Relaxed surfaces of BS (C2/m)

Miller indices refer to the conventional cell with roughly a = 14.0 Å, b = 3.0 Å, c = 8.2 Å, beta = 110.3°. A slab's termination, or an adsorbate's site, needn't be the most stable one. Unless it was free, the lattice is the bulk crystal's, which may come from another functional.

A (20-1) slab (12 B and 12 S atoms), relaxed in r2SCAN+rVV10:
24
Lattice="3.0464 0 0 1.5232 8.8131 0 0 0 23.4785" pbc="T T F"
S 3.046 4.021 6.793
S 1.523 1.29 7.235
S 1.523 6.759 7.235
B 1.523 3.182 7.653
B 3.046 5.673 7.789
B 3.046 0.823 8.349
B 1.523 7.987 8.8
B 1.523 3.139 9.355
B 3.046 5.625 9.491
S 3.046 2.055 9.909
S 3.046 7.516 9.914
S 1.523 4.788 10.35
S 1.523 0.675 13.129
S 3.046 3.408 13.569
S 1.523 6.76 13.565
B 1.523 8.651 13.988
B 1.523 2.324 14.124
B 3.046 6.29 14.679
B 3.046 4.64 15.13
B 1.523 8.603 15.69
B 1.523 2.281 15.826
S 1.523 4.173 16.244
S 3.046 7.517 16.243
S 3.046 1.442 16.685
